Relaxed surfaces of CrAl3O6 (R3)

Miller indices refer to the conventional cell with roughly a = 4.8 Å, c = 13.1 Å. A slab's termination, or an adsorbate's site, needn't be the most stable one. Unless it was free, the lattice is the bulk crystal's, which may come from another functional.

A (0001) slab (18 Al, 6 Cr and 36 O atoms), relaxed in r2SCAN with the first 24 atoms held:
60
Lattice="4.8207 0 0 0 8.3498 0 0 0 26.9282" pbc="T T F"
Al 0 0 11.033
Al 2.41 4.175 11.033
Al 0 2.783 11.517
Al 2.41 6.958 11.517
O 3.317 0.016 12.356
O 0.765 1.294 12.356
O 3.148 2.865 12.356
O 0.907 4.191 12.356
O 3.176 5.469 12.356
O 0.738 7.04 12.356
Al 2.41 1.392 13.241
Al 0 5.567 13.241
Cr 0 0 13.686
Cr 2.41 4.175 13.686
O 1.74 0.112 14.581
O 3.854 1.451 14.581
O 1.637 2.613 14.581
O 4.15 4.286 14.581
O 1.444 5.626 14.581
O 4.048 6.787 14.581
Al 0 2.783 15.411
Al 2.41 6.958 15.411
Al 2.41 1.392 15.895
Al 0 5.567 15.895
Al 0 0 7.862
Al 2.411 4.175 7.862
O 3.13 0.001 7.968
O 0.847 1.464 7.968
O 3.255 2.71 7.968
O 0.72 4.176 7.968
O 3.257 5.638 7.968
O 0.845 6.885 7.968
Al 0 2.783 8.885
Al 2.411 6.958 8.885
Cr 2.411 1.392 9.151
Cr 0 5.566 9.151
O 4.138 1.484 10.171
O 1.467 2.842 10.17
O 4.037 4.024 10.17
O 1.728 5.659 10.171
O 3.877 7.017 10.17
O 1.626 8.199 10.17
O 0.755 1.448 16.745
O 3.287 2.796 16.745
O 0.778 4.105 16.745
O 3.166 5.623 16.745
O 0.877 6.971 16.745
O 3.189 8.279 16.745
Al 0 0 17.805
Al 2.41 4.175 17.805
Cr 0 2.783 18.016
Cr 2.411 6.958 18.016
O 4.09 1.3 18.963
O 1.649 2.892 18.964
O 3.902 4.158 18.963
O 1.679 5.475 18.963
O 4.06 7.067 18.964
O 1.491 8.333 18.963
Al 2.41 1.392 19.111
Al 0 5.567 19.111

A (0001) slab (18 Al, 6 Cr and 36 O atoms), relaxed in r2SCAN with the first 24 atoms held:
60
Lattice="4.8207 0 0 0 8.3498 0 0 0 26.9667" pbc="T T F"
Al 0 2.783 11.072
Al 2.41 6.958 11.072
Cr 2.41 1.392 11.517
Cr 0 5.567 11.517
O 4.15 1.503 12.412
O 1.444 2.842 12.412
O 4.048 4.004 12.412
O 1.74 5.678 12.412
O 3.854 7.017 12.412
O 1.637 8.179 12.412
Al 0 0 13.242
Al 2.41 4.175 13.242
Al 0 2.783 13.726
Al 2.41 6.958 13.726
O 3.317 0.016 14.565
O 0.765 1.294 14.565
O 3.148 2.865 14.565
O 0.907 4.191 14.565
O 3.176 5.469 14.565
O 0.738 7.04 14.565
Al 2.41 1.392 15.449
Al 0 5.567 15.449
Cr 0 0 15.895
Cr 2.41 4.175 15.895
Cr 0 2.784 7.521
Cr 2.411 6.959 7.521
O 1.518 0.076 8.032
O 3.996 1.278 8.032
O 1.717 2.823 8.031
O 3.929 4.251 8.032
O 1.586 5.453 8.032
O 4.127 6.997 8.031
Al 2.41 1.392 8.941
Al 0 5.567 8.941
Al 0 0.001 9.215
Al 2.41 4.175 9.215
O 3.165 0.076 10.169
O 0.894 1.396 10.169
O 3.172 2.703 10.169
O 0.754 4.251 10.169
O 3.304 5.571 10.169
O 0.762 6.878 10.169
O 1.724 0.093 16.802
O 3.878 1.446 16.802
O 1.629 2.636 16.802
O 4.134 4.268 16.802
O 1.468 5.621 16.802
O 4.039 6.81 16.802
Al 0 2.783 17.816
Al 2.41 6.958 17.816
Al 2.41 1.392 18.078
Al 0 5.567 18.078
O 0.811 1.481 18.934
O 3.287 2.732 18.934
O 0.722 4.137 18.934
O 3.221 5.656 18.934
O 0.877 6.907 18.934
O 3.132 8.312 18.934
Al 0 0 19.052
Al 2.41 4.175 19.052

A (01-12) slab (12 Al, 4 Cr and 24 O atoms), relaxed in r2SCAN with the first 17 atoms held:
40
Lattice="4.8207 0 0 0 5.1873 0 0 0 27.0465" pbc="T T F"
O 1.637 1.555 10.744
Al 0 2.347 11.045
Al 2.41 4.956 11.055
O 3.854 0.932 11.725
O 3.317 3.471 11.742
Al 2.41 2.009 12.479
Cr 0 4.585 12.469
O 1.74 0.213 12.855
O 0.738 2.76 12.86
O 3.176 1.917 14.186
O 4.048 4.502 14.267
Al 2.41 0.107 14.568
Al 0 2.716 14.578
O 1.444 3.879 15.248
O 0.907 1.231 15.265
Cr 2.41 2.345 15.992
Al 0 4.956 16.002
O 3.212 1.089 7.188
O 4.013 3.696 7.228
Al 4.678 2.031 7.624
Al 2.545 4.6 7.617
O 0.922 0.519 8.095
O 1.436 3.157 8.064
Cr 2.393 1.628 8.904
Al 0.019 4.245 8.896
O 4.148 2.425 9.36
O 3.152 4.982 9.362
O 0.772 4.157 10.618
O 3.155 0.52 16.405
O 4.144 3.171 16.395
O 1.616 2.28 17.719
O 0.76 4.9 17.71
Al 4.804 3.067 18.14
Al 2.444 0.458 18.151
O 3.853 1.661 18.846
O 3.333 4.166 18.858
Al 2.301 2.687 19.382
Cr 0.121 0.098 19.502
O 1.731 0.992 19.849
O 0.808 3.539 19.838

A (2-1-13) slab (30 Al, 10 Cr and 60 O atoms), relaxed in r2SCAN with the first 32 atoms held:
100
Lattice="8.3498 0 0 -2.7833 9.9943 0 0 0 24.6223" pbc="T T F"
O 5.664 1.767 10.348
O 4.272 6.765 10.348
O 2.767 1.699 10.473
O 1.376 6.696 10.473
Cr 1.392 4.806 11.148
Cr 0 9.803 11.148
Al 5.567 0.199 11.363
Al 4.175 5.196 11.363
O 4.116 3.326 11.981
O 2.724 8.323 11.981
Al 0 1.709 12.194
O 1.28 3.183 12.24
O 7.129 3.232 12.15
Al -1.392 6.706 12.194
O -0.112 8.18 12.24
O 5.737 8.23 12.15
O 4.093 0.618 12.436
Al 2.783 2.133 12.428
O 2.701 5.615 12.436
Al 1.392 7.13 12.428
O 1.489 0.605 12.46
O 0.098 5.602 12.46
O 6.942 0.536 12.584
O 5.551 5.534 12.584
Cr 5.567 3.643 13.259
Cr 4.175 8.641 13.259
Al 0 4.034 13.474
Al -1.392 9.031 13.474
O -0.059 2.163 14.092
O -1.451 7.16 14.092
O 2.954 2.07 14.262
O 1.562 7.067 14.262
O 5.498 0.544 7.682
Al 5.408 2.243 7.739
O 4.107 5.541 7.682
Al 4.016 7.24 7.739
O 2.717 0.441 7.997
O 0.253 0.47 7.968
O 1.326 5.438 7.997
O -1.139 5.467 7.968
O 1.47 3.015 8.099
O 0.078 8.012 8.099
O 6.992 2.791 8.202
Al 0.046 4.092 8.162
O 5.6 7.788 8.202
Al -1.345 9.09 8.162
O 4.041 3.025 8.287
Al 2.75 4.385 8.262
O 2.649 8.022 8.287
Al 1.358 9.382 8.262
Cr 7.114 0.849 9.013
Al 1.539 1.471 8.986
Cr 5.722 5.846 9.013
Al 0.148 6.468 8.986
O -0.051 4.386 9.957
O -1.443 9.383 9.957
Al 4.149 2.885 10.148
O 2.971 4.402 10.083
Al 2.758 7.882 10.148
O 1.579 9.399 10.083
O 5.496 4.308 10.152
O 4.105 9.305 10.152
O -0.069 1.759 10.293
O -1.461 6.756 10.293
Al 6.981 3.228 10.363
Al 5.589 8.225 10.363
Al 4.162 0.583 14.247
Al 2.77 5.58 14.247
O 5.446 2.026 14.388
O 4.055 7.023 14.388
Al 6.964 0.975 14.478
O 4.257 4.477 14.547
O 6.878 4.471 14.511
Al 5.572 5.972 14.478
O 2.866 9.474 14.547
O 5.486 9.468 14.511
O 1.395 4.403 14.65
O 0.003 9.4 14.65
Cr 1.337 2.445 15.527
Cr -0.055 7.442 15.527
Al 4.068 2.969 15.6
Al 2.676 7.967 15.6
O 7.12 0.809 16.338
Al 7.049 4.45 16.334
O 5.728 5.806 16.338
Al 5.658 9.447 16.334
O 4.112 1.098 16.384
O 2.72 6.095 16.384
O 1.345 0.818 16.547
Al 1.388 4.746 16.49
O -0.046 5.815 16.547
Al -0.004 9.743 16.49
O 2.666 3.429 16.623
O 1.274 8.426 16.623
O 0.104 3.407 16.726
O -1.287 8.404 16.726
O 5.596 3.268 16.8
O 4.205 8.265 16.8
Cr 5.738 1.509 17.159
Cr 4.347 6.506 17.159

A (11-20) slab (18 Al, 6 Cr and 36 O atoms), relaxed in r2SCAN with the first 22 atoms held:
60
Lattice="5.1873 0 0 0.7073 7.0461 0 0 0 28.2053" pbc="T T F"
O 5.711 5.262 11.424
O 3.172 5.245 11.961
O 0.848 0.741 12.154
O 4.693 2.852 12.256
Al 4.249 1.052 12.927
Al 1.301 2.476 12.927
Al 4.587 4.565 12.927
Cr 1.638 5.989 12.927
O 1.21 4.183 13.693
O 5 6.38 13.665
O 2.764 1.739 13.834
O 0.224 1.722 14.371
O 3.795 4.264 14.564
O 2.453 6.375 14.667
Al 1.639 1.042 15.338
Cr 3.878 2.466 15.338
Al 2.009 4.575 15.338
Al 4.249 6 15.338
O 3.45 0.66 16.103
O 2.053 2.857 16.076
O 5.711 5.262 16.245
O 3.172 5.245 16.781
O 3.244 5.293 7.162
O 0.846 0.768 7.401
O 4.754 2.842 7.493
Cr 1.842 6.039 8.02
Al 4.478 4.504 8.116
Al 4.382 1.099 8.198
Al 1.228 2.429 8.191
O 1.256 4.185 8.777
O 5.03 6.381 8.788
O 2.793 1.743 8.962
O 0.244 1.726 9.657
O 3.803 4.264 9.784
O 2.452 6.369 9.838
Al 1.663 1.016 10.548
Cr 3.868 2.477 10.538
Al 1.999 4.587 10.481
Al 4.275 5.996 10.48
O 2.053 2.861 11.247
O 3.445 0.657 11.273
O 0.862 0.739 16.986
O 4.683 2.843 17.087
Al 4.27 1.045 17.733
Al 1.288 2.483 17.729
Al 4.543 4.559 17.788
Cr 1.635 5.975 17.771
O 4.989 6.379 18.443
O 1.153 4.173 18.464
O 2.795 1.762 18.609
O 0.246 1.696 19.224
O 3.709 4.291 19.451
O 2.417 6.339 19.618
Al 1.756 1.084 20.08
Cr 3.82 2.456 20.155
Al 1.766 4.506 20.16
Al 4.375 6.05 20.157
O 3.376 0.66 20.844
O 2.068 2.832 20.813
O 5.62 5.202 21.017
